Relaxed structures from a DFT study of a Ge dangling bond (backed by two Ge and one O) near the interface of HfO2 on Ge(001)

They can include metastable forms and reference structures, such as a clean host or a free molecule. Learned potentials proposed many of the starting structures, and made any amorphous part.

A reaction's end (Ge88H5Hf37O86, net moment 1 μB), relaxed in r2SCAN:
216
Lattice="11.3521 0 0 0 11.3521 0 -0.0988 -0.4446 27.7928" pbc="T T T"
Ge 11.073 8.774 0.243
Ge 0.434 2.491 0.49
Ge 8.197 5.533 0.539
Ge 5.925 7.981 0.496
Ge 8.743 0.038 0.624
Ge 2.721 0.069 0.613
Ge 5.153 3.228 0.679
Ge 3.342 4.986 0.692
Ge 9.856 7.039 1.663
Ge 7.118 9.824 1.718
Ge 4.243 6.914 1.915
Ge 1.315 9.873 1.875
Ge 4.237 1.385 1.971
Ge 10.116 1.42 2.022
Ge 1.509 4.095 2.002
Ge 6.974 4.1 2.042
Ge 11.309 5.615 3.163
Ge 2.789 8.416 3.225
Ge 8.516 8.436 3.236
Ge 5.693 11.224 3.218
Ge 8.531 2.748 3.351
Ge 5.666 5.608 3.447
Ge 0.021 11.247 3.444
Ge 2.817 2.675 3.489
Ge 7.109 1.262 4.7
Ge 9.935 4.227 4.717
Ge 1.385 6.983 4.655
Ge 4.246 9.833 4.673
Ge 9.902 9.807 4.75
Ge 4.249 4.149 4.813
Ge 7.109 7.056 4.762
Ge 1.423 1.29 4.889
Ge 5.704 2.704 6.143
Ge 2.797 5.59 6.133
Ge -0.008 8.383 6.123
Ge 11.326 2.776 6.183
Ge 8.521 5.627 6.165
Ge 5.657 8.448 6.153
Ge 2.875 11.213 6.207
Ge 8.497 11.237 6.159
Ge 4.298 1.313 7.601
Ge 9.898 1.328 7.578
Ge 1.42 4.19 7.593
Ge 7.1 4.157 7.552
Ge 4.213 7.006 7.552
Ge 9.944 7.011 7.607
Ge 1.406 9.787 7.565
Ge 7.087 9.847 7.593
Ge 5.639 5.569 8.946
Ge -0.015 -0.121 8.956
Ge 5.696 -0.102 9.029
Ge 2.858 2.756 8.984
Ge 8.512 2.773 9.002
Ge 0.001 5.588 9.019
Ge 2.796 8.386 9.008
Ge 8.531 8.456 9.013
Ge 1.409 1.307 10.334
Ge 7.071 6.999 10.331
Ge 7.115 1.345 10.422
Ge 4.242 4.192 10.445
Ge 9.969 4.154 10.433
Ge 4.227 9.815 10.38
Ge 1.366 7.014 10.481
Ge 9.955 9.866 10.487
Ge 8.533 5.654 11.747
Ge 2.803 -0.095 11.752
Ge 0.037 2.667 11.819
Ge 5.684 2.745 11.828
Ge 5.63 8.367 11.758
Ge 8.582 0.013 11.881
Ge 2.744 5.556 11.879
Ge 0.002 8.448 11.977
Ge 7.285 4.08 13.134
Ge 7.052 9.897 13.065
Ge 4.159 1.351 13.172
Ge 4.194 6.963 13.237
Ge 1.325 4.129 13.309
Ge 1.481 9.919 13.342
Ge 10.046 1.333 13.422
Ge 9.894 6.983 13.355
Ge 5.896 5.624 14.303
Ge 5.513 -0.188 14.437
Ge 10.815 5.08 14.547
Ge 8.186 8.348 14.538
Ge 9.118 3.279 14.61
Ge 3.189 8.728 14.625
Ge 2.621 2.534 14.684
O 6.757 7.211 14.698
Ge 0.263 0.075 14.913
O 4.39 9.99 15.236
O 1.475 1.337 15.531
H 6.322 0.475 15.566
O 5.846 5.184 16.018
H 11.265 5.332 15.974
O 3.535 2.842 16.12
O 2.581 8.454 16.221
O 7.98 8.805 16.243
O 8.702 3.001 16.314
O 10.87 10.794 16.346
O 3.001 5.625 16.355
O 8.456 5.927 16.665
Hf 6.559 7.107 16.855
O 0.014 7.906 17.008
O 4.931 8.043 17.203
O 4.304 0.539 17.342
Hf 1.831 6.899 17.423
O 8.072 0.494 17.486
O 5.765 3.015 17.501
Hf 7.476 4.17 17.468
Hf 3.971 4.389 17.549
O 2.066 10.643 17.524
Hf 4.006 9.798 17.564
Hf 2.406 1.302 17.724
O 0.254 5.64 17.906
Hf 6.19 1.09 17.962
Hf 0.238 9.706 18.039
O 2.181 3.326 18.106
Hf 8.155 9.819 18.141
Hf 9.82 6.709 18.17
O 6.087 10.272 18.154
O 5.823 5.61 18.365
Hf 9.711 1.552 18.503
O 7.58 7.706 18.519
O 0.474 1.204 18.578
O 9.838 8.617 18.794
O 10.443 3.484 18.946
O 2.791 5.668 18.894
O 1.872 8.322 18.89
O 9.839 10.9 18.879
O 8.013 2.709 18.973
O 8.308 5.249 18.963
Hf 0.887 4.274 19.29
O 3.942 9.888 19.583
O 2.858 1.114 19.764
O 5.733 0.957 19.862
O 4.232 3.747 19.86
Hf 6.771 6.439 19.928
O 0.619 10.22 20.042
O 7.711 10.185 20.11
O 10.235 6.133 20.154
Hf 9.062 4.022 20.456
O 5.938 8.158 20.506
O 10.04 1.44 20.601
Hf 5.725 10.238 20.601
Hf 0.958 0.861 20.659
O 1.236 2.88 20.827
Hf 3.398 5.425 20.847
Hf 2.403 9.103 20.75
Hf 4.407 2.076 20.897
O 1.245 5.45 21.018
Hf 9.525 10.393 20.97
O 7.848 5.438 21.332
O 3.323 7.352 21.343
O 5.359 5.779 21.468
O 9.468 8.561 21.837
O 10.454 3.975 21.916
Hf 10.981 6.727 21.921
O 4.148 9.549 22.049
O 1.987 10.842 22.029
O 8.059 3.026 22.063
O 0.847 8.341 22.11
O 5.399 0.332 22.226
O 10.895 -0.1 22.317
O 8.347 0.147 22.343
Hf 5.146 7.761 22.395
O 3.207 1.75 22.49
O 5.341 3.152 22.483
O 3.051 4.388 22.536
Hf 1.023 3.901 22.634
Hf 9.668 1.86 22.718
O 6.719 9.255 22.692
Hf 6.766 4.51 22.758
Hf 3.631 -0.128 23.316
O 0.337 2.068 23.4
O 9.567 6.496 23.374
O 6.773 6.702 23.362
Hf 0.598 9.906 23.444
O 0.673 5.727 23.55
Hf 8.349 8.252 23.611
Hf 6.791 -0.131 23.744
Hf 3.879 3.198 23.979
O 4.641 7.523 24.334
O 10.16 9.221 24.293
O 2.435 9.816 24.344
O 9.577 3.451 24.435
O 9.191 1.029 24.58
O 5.006 10.456 24.628
O 6.643 1.696 24.725
O 1.886 3.688 24.657
O 7.402 4.548 24.727
H 0.307 8.018 24.694
O 4.893 4.744 24.778
O 3.104 1.382 24.925
H 1.031 8.073 24.899
O 7.873 9.917 24.919
O 0.251 -0.125 25.12
Hf 9.41 5.428 25.071
Hf 1.136 1.731 25.242
Hf 6.103 6.329 25.288
Hf 1.509 5.708 25.485
O 8.136 7.02 25.457
Hf 8.199 2.541 25.588
Hf 3.763 8.903 25.602
Hf 9.634 10.7 25.557
O 2.451 7.391 25.916
O 11.037 5.835 26.178
O 5.356 7.88 26.641
O 11.215 2.494 26.66
O 8.651 4.147 26.949
O 2.522 4.742 26.935
O 8.463 0.633 26.979
H 5.51 2.388 27.053
O 3.464 10.001 27.26
O 9.842 9.777 27.525
O 1.584 0.884 27.587
O 6.714 6.054 27.62

A reaction's end (Ge88H5Hf37O86, net moment 1 μB), relaxed in r2SCAN:
216
Lattice="11.3521 0 0 0 11.3521 0 -0.0988 -0.4446 27.7928" pbc="T T T"
Ge 0.439 2.519 0.472
Ge 8.186 5.552 0.514
Ge 5.923 7.995 0.489
Ge 10.991 8.892 0.479
Ge 2.725 0.097 0.593
Ge 8.738 0.106 0.651
Ge 5.184 3.279 0.655
Ge 3.402 5.062 0.651
Ge 9.813 7.077 1.692
Ge 7.117 9.855 1.712
Ge 4.257 1.424 1.937
Ge 1.54 4.157 1.928
Ge 1.332 9.948 1.931
Ge 10.129 1.482 2.043
Ge 4.265 6.947 1.954
Ge 6.984 4.14 2.057
Ge 11.313 5.634 3.13
Ge 5.689 11.252 3.205
Ge 2.788 8.444 3.254
Ge 8.487 8.46 3.259
Ge 2.816 2.719 3.441
Ge 8.544 2.796 3.377
Ge 0.021 -0.05 3.478
Ge 5.678 5.638 3.477
Ge 7.111 1.288 4.699
Ge 9.962 4.277 4.73
Ge 1.373 6.997 4.658
Ge 4.25 9.874 4.679
Ge 4.243 4.165 4.81
Ge 7.109 7.089 4.794
Ge 9.894 9.835 4.758
Ge 1.432 1.349 4.889
Ge 5.697 2.717 6.143
Ge 2.784 5.601 6.135
Ge -0.021 8.395 6.126
Ge 8.485 -0.096 6.169
Ge 11.322 2.801 6.195
Ge 8.519 5.646 6.177
Ge 5.64 8.47 6.165
Ge 2.865 11.245 6.203
Ge 4.291 1.329 7.608
Ge 9.898 1.343 7.585
Ge 1.413 4.205 7.61
Ge 7.096 4.169 7.555
Ge 4.204 7.017 7.557
Ge 9.933 7.029 7.623
Ge 1.398 9.807 7.559
Ge 7.08 9.858 7.606
Ge 5.618 5.562 8.947
Ge 5.685 -0.093 9.036
Ge 11.312 -0.131 8.958
Ge 2.846 2.761 8.995
Ge 8.499 2.775 9.004
Ge -0.014 5.596 9.032
Ge 2.776 8.391 9.001
Ge 8.511 8.456 9.033
Ge 1.387 1.304 10.332
Ge 7.053 6.982 10.346
Ge 7.106 1.349 10.434
Ge 9.95 4.156 10.444
Ge 4.215 9.813 10.377
Ge 4.237 4.19 10.463
Ge 1.353 7.021 10.486
Ge 9.944 9.865 10.504
Ge 2.783 -0.106 11.742
Ge 0.013 2.66 11.822
Ge 5.676 2.737 11.849
Ge 8.507 5.63 11.778
Ge 5.605 8.353 11.758
Ge 8.557 0 11.889
Ge 2.717 5.546 11.874
Ge -0.024 8.431 11.984
Ge 7.03 9.876 13.072
Ge 4.146 1.328 13.169
Ge 7.275 4.051 13.195
Ge 4.165 6.948 13.234
Ge 1.307 4.123 13.313
Ge 1.468 9.903 13.329
Ge 10.021 1.324 13.426
Ge 9.881 6.966 13.374
Ge 5.857 5.607 14.316
Ge 5.478 -0.225 14.438
Ge 8.16 8.324 14.545
Ge 10.805 5.065 14.562
Ge 3.156 8.704 14.625
Ge 2.609 2.518 14.665
Ge 9.129 3.25 14.679
O 6.725 7.191 14.729
Ge 0.248 0.057 14.882
O 4.372 9.944 15.26
O 1.466 1.314 15.526
H 6.291 0.444 15.568
O 5.785 5.181 16.044
H 11.263 5.341 15.98
O 3.509 2.821 16.126
O 2.542 8.443 16.233
O 7.964 8.777 16.263
O 10.864 10.77 16.319
O 8.779 2.961 16.421
O 2.95 5.617 16.353
O 8.418 5.895 16.692
Hf 6.535 7.087 16.869
O -0.048 7.906 17.045
O 4.898 8.006 17.25
O 4.276 0.493 17.305
Hf 1.795 6.89 17.431
O 8.023 0.483 17.469
O 5.768 2.994 17.496
Hf 7.48 4.154 17.494
Hf 3.961 4.397 17.527
O 2.036 10.635 17.547
Hf 3.958 9.761 17.562
Hf 2.388 1.308 17.657
Hf 6.143 1.057 17.914
O 0.218 5.651 17.954
Hf 0.205 9.712 18.02
O 2.174 3.324 18.099
Hf 8.132 9.809 18.136
Hf 9.785 6.728 18.22
O 6.069 10.235 18.2
O 5.815 5.586 18.389
O 0.468 1.212 18.544
Hf 9.686 1.57 18.452
O 7.586 7.682 18.534
O 9.827 10.909 18.785
O 2.782 5.674 18.887
O 1.855 8.328 18.893
O 9.825 8.629 18.899
O 8.02 2.703 19.018
O 10.436 3.471 18.984
O 8.298 5.237 18.993
Hf 0.882 4.26 19.282
O 3.928 9.886 19.586
O 2.858 1.124 19.713
O 5.728 0.949 19.829
O 4.223 3.762 19.841
Hf 6.76 6.417 19.945
O 0.521 10.204 20.066
O 7.746 10.166 20.119
O 10.198 6.144 20.202
Hf 9.04 4.005 20.482
O 5.941 8.145 20.519
Hf 0.973 0.86 20.599
O 10.081 1.352 20.581
Hf 5.742 10.221 20.56
Hf 2.402 9.09 20.744
Hf 4.407 2.079 20.833
O 1.246 2.868 20.824
Hf 3.386 5.431 20.839
Hf 9.611 10.367 20.893
O 1.23 5.438 21.008
O 3.332 7.355 21.329
O 7.822 5.416 21.362
O 5.345 5.774 21.495
O 10.451 3.891 21.922
Hf 10.978 6.752 21.937
O 9.547 8.569 21.909
O 4.17 9.543 22.049
O 2.014 10.848 21.967
O 8.059 2.999 22.08
O 0.901 8.327 22.148
O 5.445 0.312 22.207
O 8.376 0.139 22.3
O 10.891 -0.136 22.359
O 3.218 1.746 22.439
O 5.344 3.121 22.438
Hf 5.153 7.757 22.409
O 3.037 4.38 22.525
Hf 1.014 3.87 22.614
Hf 9.693 1.829 22.715
O 6.745 9.225 22.722
Hf 6.748 4.481 22.786
Hf 3.652 -0.108 23.242
O 0.366 2.046 23.414
O 9.557 6.429 23.369
O 6.767 6.719 23.393
Hf 0.61 9.901 23.439
O 0.675 5.717 23.519
Hf 8.391 8.204 23.636
Hf 6.894 -0.135 23.667
Hf 3.896 3.18 23.927
O 4.55 7.479 24.346
O 2.464 9.884 24.311
O 9.57 3.4 24.436
O 10.358 9.061 24.451
O 9.22 0.963 24.567
O 5.037 10.454 24.625
O 6.685 1.663 24.695
O 1.901 3.683 24.681
O 7.409 4.543 24.742
O 4.948 4.725 24.665
O 3.146 1.387 24.882
O 7.979 9.888 24.865
O 0.285 -0.134 25.133
Hf 9.387 5.366 25.075
Hf 1.168 1.7 25.254
Hf 6.102 6.308 25.299
Hf 1.48 5.635 25.411
O 8.148 6.996 25.467
Hf 3.889 9.048 25.515
Hf 8.23 2.46 25.611
Hf 9.707 10.645 25.581
O 2.15 7.604 25.694
H 1.433 8.123 26.088
O 11.076 5.674 26.153
O 11.23 2.502 26.628
O 5.301 7.877 26.631
O 8.654 4.134 26.944
O 2.738 5.075 26.87
H 0.052 7.989 26.913
O 8.494 0.65 26.956
H 5.569 2.452 27.032
O 3.375 9.971 27.209
O 1.593 0.906 27.548
O 6.685 6.053 27.574
O 9.843 9.848 27.576

A reaction's end (Ge88H5Hf37O86, net moment 1 μB), relaxed in r2SCAN:
216
Lattice="11.3521 0 0 0 11.3521 0 -0.0988 -0.4446 27.7928" pbc="T T T"
Ge 0.437 2.52 0.473
Ge 8.185 5.552 0.515
Ge 5.922 7.995 0.489
Ge 10.991 8.892 0.481
Ge 2.724 0.098 0.593
Ge 8.738 0.106 0.651
Ge 5.182 3.279 0.655
Ge 3.401 5.063 0.652
Ge 9.812 7.077 1.693
Ge 7.116 9.855 1.713
Ge 4.256 1.425 1.937
Ge 1.539 4.157 1.928
Ge 1.331 9.949 1.932
Ge 10.128 1.483 2.044
Ge 4.264 6.948 1.954
Ge 6.983 4.14 2.057
Ge 11.313 5.635 3.131
Ge 5.688 11.252 3.205
Ge 2.787 8.445 3.254
Ge 8.487 8.46 3.26
Ge 2.815 2.719 3.441
Ge 8.543 2.796 3.378
Ge 0.02 -0.05 3.479
Ge 5.677 5.639 3.477
Ge 7.111 1.288 4.7
Ge 9.961 4.277 4.73
Ge 1.372 6.997 4.658
Ge 4.249 9.875 4.679
Ge 4.242 4.165 4.81
Ge 7.108 7.089 4.794
Ge 9.893 9.835 4.759
Ge 1.431 1.35 4.89
Ge 5.696 2.717 6.143
Ge 2.784 5.602 6.135
Ge -0.022 8.395 6.127
Ge 8.484 -0.096 6.169
Ge 11.321 2.802 6.195
Ge 8.518 5.646 6.177
Ge 5.639 8.47 6.165
Ge 2.864 11.245 6.203
Ge 4.29 1.33 7.609
Ge 9.897 1.344 7.585
Ge 1.412 4.205 7.61
Ge 7.095 4.17 7.555
Ge 4.203 7.018 7.557
Ge 9.932 7.029 7.624
Ge 1.397 9.807 7.56
Ge 7.079 9.859 7.606
Ge 5.617 5.563 8.947
Ge 5.684 -0.092 9.037
Ge 11.311 -0.13 8.958
Ge 2.845 2.761 8.995
Ge 8.498 2.775 9.004
Ge -0.015 5.597 9.032
Ge 2.776 8.392 9.002
Ge 8.511 8.456 9.033
Ge 1.387 1.305 10.332
Ge 7.053 6.983 10.346
Ge 7.106 1.349 10.434
Ge 9.949 4.156 10.445
Ge 4.214 9.814 10.377
Ge 4.236 4.191 10.464
Ge 1.352 7.021 10.486
Ge 9.943 9.866 10.504
Ge 2.782 -0.105 11.742
Ge 0.013 2.661 11.823
Ge 5.675 2.737 11.849
Ge 8.506 5.631 11.778
Ge 5.604 8.353 11.758
Ge 8.556 0 11.89
Ge 2.716 5.546 11.875
Ge -0.025 8.431 11.985
Ge 7.03 9.877 13.072
Ge 4.145 1.329 13.17
Ge 7.275 4.051 13.195
Ge 4.165 6.948 13.235
Ge 1.306 4.123 13.313
Ge 1.467 9.903 13.329
Ge 10.021 1.325 13.427
Ge 9.881 6.966 13.374
Ge 5.856 5.608 14.316
Ge 5.477 -0.225 14.439
Ge 8.159 8.324 14.545
Ge 10.804 5.065 14.562
Ge 3.155 8.704 14.626
Ge 2.608 2.518 14.666
Ge 9.128 3.25 14.68
O 6.724 7.192 14.729
Ge 0.247 0.057 14.882
O 4.371 9.945 15.26
O 1.465 1.315 15.526
H 6.289 0.445 15.568
O 5.784 5.181 16.044
H 11.263 5.34 15.981
O 3.508 2.822 16.126
O 2.541 8.444 16.233
O 7.963 8.778 16.264
O 10.863 10.77 16.319
O 8.777 2.961 16.421
O 2.95 5.617 16.353
O 8.417 5.895 16.693
Hf 6.534 7.088 16.87
O -0.049 7.906 17.045
O 4.897 8.007 17.25
O 4.275 0.494 17.305
Hf 1.794 6.89 17.431
O 8.022 0.483 17.47
O 5.766 2.994 17.497
Hf 7.479 4.154 17.494
Hf 3.959 4.398 17.527
O 2.034 10.636 17.548
Hf 3.957 9.762 17.562
Hf 2.387 1.309 17.657
Hf 6.142 1.058 17.915
O 0.217 5.651 17.955
Hf 0.204 9.712 18.02
O 2.173 3.325 18.099
Hf 8.132 9.809 18.137
Hf 9.784 6.728 18.221
O 6.068 10.236 18.201
O 5.814 5.587 18.389
O 0.467 1.213 18.544
Hf 9.685 1.57 18.452
O 7.585 7.682 18.534
O 9.826 10.909 18.785
O 2.781 5.675 18.887
O 1.854 8.329 18.893
O 9.825 8.63 18.899
O 8.018 2.703 19.018
O 10.435 3.471 18.985
O 8.297 5.237 18.994
Hf 0.881 4.26 19.282
O 3.927 9.887 19.586
O 2.857 1.125 19.713
O 5.727 0.949 19.829
O 4.222 3.763 19.841
Hf 6.759 6.417 19.945
O 0.52 10.205 20.066
O 7.746 10.167 20.12
O 10.197 6.144 20.202
Hf 9.038 4.005 20.482
O 5.941 8.146 20.52
Hf 0.972 0.861 20.6
O 10.08 1.352 20.581
Hf 5.741 10.222 20.56
Hf 2.401 9.09 20.744
Hf 4.406 2.079 20.833
O 1.245 2.868 20.824
Hf 3.385 5.432 20.84
Hf 9.61 10.368 20.894
O 1.229 5.439 21.008
O 3.331 7.356 21.329
O 7.821 5.416 21.362
O 5.344 5.775 21.495
O 10.45 3.89 21.922
Hf 10.977 6.753 21.937
O 9.547 8.57 21.909
O 4.169 9.543 22.049
O 2.013 10.849 21.967
O 8.058 2.999 22.08
O 0.901 8.327 22.147
O 5.444 0.312 22.207
O 8.376 0.14 22.301
O 10.891 -0.136 22.36
O 3.217 1.747 22.439
O 5.343 3.121 22.439
Hf 5.152 7.757 22.41
O 3.036 4.381 22.526
Hf 1.013 3.871 22.615
Hf 9.692 1.83 22.715
O 6.744 9.225 22.723
Hf 6.747 4.481 22.787
Hf 3.652 -0.108 23.243
O 0.366 2.047 23.415
O 9.556 6.43 23.369
O 6.766 6.72 23.393
Hf 0.61 9.901 23.439
O 0.674 5.718 23.519
Hf 8.39 8.204 23.636
Hf 6.893 -0.135 23.668
Hf 3.895 3.181 23.927
O 4.549 7.48 24.346
O 2.464 9.884 24.31
O 9.57 3.402 24.436
O 10.358 9.061 24.451
O 9.224 0.964 24.569
O 5.036 10.455 24.625
O 6.687 1.663 24.696
O 1.9 3.684 24.682
O 7.409 4.545 24.743
O 4.947 4.725 24.665
O 3.145 1.387 24.882
O 7.979 9.889 24.866
O 0.286 -0.134 25.134
Hf 9.386 5.367 25.076
Hf 1.167 1.7 25.254
Hf 6.102 6.308 25.299
Hf 1.479 5.636 25.411
O 8.147 6.997 25.468
Hf 3.888 9.048 25.515
Hf 8.232 2.46 25.612
Hf 9.707 10.646 25.581
O 2.149 7.605 25.694
H 1.433 8.123 26.091
O 11.075 5.674 26.153
O 11.228 2.502 26.628
O 5.301 7.878 26.631
O 8.654 4.134 26.945
O 2.737 5.077 26.87
H 0.051 7.988 26.914
O 8.494 0.65 26.957
H 5.568 2.452 27.032
O 3.373 9.971 27.209
O 1.592 0.908 27.548
O 6.685 6.053 27.574
O 9.842 9.848 27.576

A reaction's end (Ge88H5Hf37O86, net moment 1 μB), relaxed in r2SCAN:
216
Lattice="11.3521 0 0 0 11.3521 0 -0.0988 -0.4446 27.7928" pbc="T T T"
H 1.397 7.294 0.397
Ge 8.551 0.357 0.509
Ge 0.416 2.493 0.494
Ge 8.146 5.514 0.532
Ge 5.893 8.013 0.495
Ge 2.64 0.003 0.593
Ge 5.076 3.209 0.672
Ge 3.328 5.023 0.721
Ge 7.106 9.928 1.628
Ge 9.821 6.917 1.719
Ge 4.238 6.939 1.949
Ge 4.174 1.343 1.956
Ge 10.053 1.459 2.014
Ge 1.488 4.102 2
Ge 6.924 4.069 2.006
Ge 1.281 9.85 1.955
Ge 8.525 8.511 3.141
Ge 11.268 5.553 3.222
Ge 5.665 11.21 3.207
Ge 2.787 8.425 3.277
Ge 8.508 2.782 3.365
Ge 5.674 5.612 3.435
Ge 11.331 11.28 3.425
Ge 2.8 2.677 3.477
Ge 7.08 1.271 4.683
Ge 1.363 6.968 4.662
Ge 7.139 7.09 4.699
Ge 4.243 9.845 4.702
Ge 9.887 9.823 4.734
Ge 4.246 4.154 4.8
Ge 9.903 4.215 4.777
Ge 1.393 1.308 4.883
Ge 5.688 2.707 6.138
Ge 2.784 5.582 6.129
Ge 5.673 8.442 6.138
Ge 11.324 8.388 6.112
Ge 8.469 11.238 6.143
Ge 11.305 2.769 6.21
Ge 8.503 5.661 6.167
Ge 2.849 11.226 6.202
Ge 7.082 4.171 7.541
Ge 4.212 7.005 7.534
Ge 4.277 1.323 7.596
Ge 9.875 1.315 7.58
Ge 1.408 4.191 7.598
Ge 9.93 7.029 7.611
Ge 1.387 9.791 7.556
Ge 7.077 9.848 7.591
Ge 5.623 5.57 8.944
Ge 5.678 -0.1 9.017
Ge 11.317 -0.128 8.958
Ge 2.843 2.758 8.989
Ge 8.495 2.779 8.99
Ge -0.012 5.595 9.013
Ge 2.789 8.388 8.989
Ge 8.518 8.464 9.021
Ge 1.392 1.305 10.33
Ge 7.055 6.999 10.329
Ge 7.096 1.349 10.41
Ge 4.229 4.194 10.445
Ge 9.956 4.156 10.423
Ge 4.214 9.817 10.371
Ge 1.359 7.018 10.469
Ge 9.941 9.868 10.493
Ge 2.79 -0.097 11.747
Ge 8.522 5.652 11.741
Ge 0.02 2.667 11.812
Ge 5.671 2.745 11.824
Ge 5.613 8.367 11.753
Ge 8.562 0.018 11.875
Ge 2.729 5.558 11.874
Ge -0.008 8.445 11.969
Ge 7.279 4.073 13.131
Ge 7.037 9.896 13.058
Ge 4.148 1.35 13.168
Ge 4.181 6.96 13.233
Ge 1.311 4.128 13.302
Ge 9.885 6.98 13.347
Ge 1.472 9.911 13.332
Ge 10.029 1.333 13.415
Ge 5.889 5.621 14.29
Ge 5.494 -0.197 14.431
Ge 10.804 5.08 14.544
Ge 8.178 8.35 14.529
Ge 9.112 3.275 14.614
Ge 3.17 8.718 14.627
Ge 2.605 2.53 14.678
O 6.749 7.21 14.688
Ge 0.248 0.064 14.891
O 4.368 9.984 15.233
O 1.458 1.327 15.517
H 6.305 0.463 15.563
O 5.838 5.181 16.007
H 11.254 5.335 15.969
O 3.489 2.831 16.142
O 2.56 8.45 16.227
O 7.967 8.8 16.239
O 8.701 2.996 16.326
O 10.861 10.776 16.323
O 2.977 5.624 16.376
O 8.438 5.921 16.661
Hf 6.545 7.103 16.838
O -0.02 7.903 17.009
O 4.924 8.047 17.191
O 4.285 0.526 17.32
Hf 1.796 6.897 17.429
O 8.046 0.491 17.472
O 5.746 3.013 17.5
Hf 7.461 4.168 17.46
O 2.043 10.642 17.534
Hf 3.938 4.383 17.567
Hf 3.982 9.795 17.556
Hf 2.384 1.31 17.69
Hf 6.167 1.083 17.937
O 0.22 5.64 17.922
Hf 0.21 9.706 18.029
O 2.142 3.328 18.121
Hf 8.137 9.813 18.136
Hf 9.789 6.71 18.178
O 6.075 10.264 18.176
O 5.797 5.605 18.354
Hf 9.693 1.551 18.491
O 7.573 7.694 18.507
O 0.46 1.195 18.561
O 9.82 8.612 18.82
O 9.826 10.895 18.82
O 2.741 5.671 18.916
O 1.835 8.331 18.888
O 8.002 2.702 18.98
O 10.433 3.467 18.972
O 8.296 5.238 18.958
Hf 0.863 4.288 19.312
O 3.926 9.885 19.571
O 2.845 1.122 19.732
O 5.723 0.96 19.84
O 4.202 3.761 19.845
Hf 6.745 6.43 19.91
O 0.529 10.207 20.069
O 7.732 10.19 20.114
O 10.211 6.125 20.175
Hf 9.033 4 20.465
O 5.925 8.154 20.478
Hf 0.958 0.865 20.627
O 10.046 1.367 20.594
Hf 5.733 10.234 20.575
Hf 2.395 9.099 20.736
O 1.236 2.877 20.838
Hf 4.396 2.078 20.861
Hf 3.377 5.428 20.865
Hf 9.569 10.415 20.934
O 1.21 5.453 21.07
O 7.813 5.422 21.313
O 3.321 7.359 21.318
O 5.339 5.787 21.464
O 10.434 3.889 21.915
Hf 10.949 6.739 21.928
O 9.519 8.579 21.863
O 4.146 9.552 22.03
O 1.997 10.851 21.971
O 8.04 3.018 22.075
O 0.889 8.299 22.128
O 5.412 0.331 22.2
O 8.359 0.164 22.348
O 10.876 -0.114 22.377
O 5.317 3.172 22.419
Hf 5.144 7.775 22.377
O 3.206 1.761 22.467
Hf 1.005 3.872 22.65
O 3.024 4.416 22.566
O 6.716 9.258 22.647
Hf 6.739 4.515 22.745
Hf 9.651 1.863 22.779
Hf 3.641 -0.115 23.28
O 9.481 6.426 23.31
O 6.768 6.728 23.342
O 0.328 2.074 23.441
Hf 0.62 9.885 23.415
O 0.51 5.653 23.633
Hf 8.347 8.21 23.577
Hf 6.813 -0.127 23.707
Hf 3.907 3.175 23.961
O 4.631 7.512 24.315
O 2.439 9.871 24.296
O 10.352 9.019 24.373
O 9.549 3.424 24.456
O 6.537 1.731 24.622
O 5.004 10.427 24.605
O 9.097 1.007 24.674
O 1.932 3.678 24.668
O 7.404 4.587 24.7
O 4.923 4.744 24.73
O 7.933 9.872 24.819
O 3.139 1.377 24.907
Hf 9.386 5.379 25.032
O 0.289 -0.111 25.069
Hf 1.17 1.714 25.268
Hf 6.102 6.343 25.283
Hf 1.565 5.707 25.423
O 8.144 7.006 25.431
Hf 3.739 8.922 25.535
Hf 9.718 10.598 25.452
Hf 8.056 2.531 25.614
O 2.269 7.474 25.606
O 11.056 5.973 26.294
O 5.252 7.838 26.637
O -0.055 2.579 26.661
O 8.661 4.259 26.886
O 2.589 4.913 26.937
H 5.381 2.436 27.019
H 11.088 8.523 27.077
O 7.967 1.219 27.204
O 3.377 9.947 27.221
O 9.598 10.282 27.372
O 1.548 0.859 27.575
O 6.7 6.094 27.612
Ge 11.229 7.163 27.717
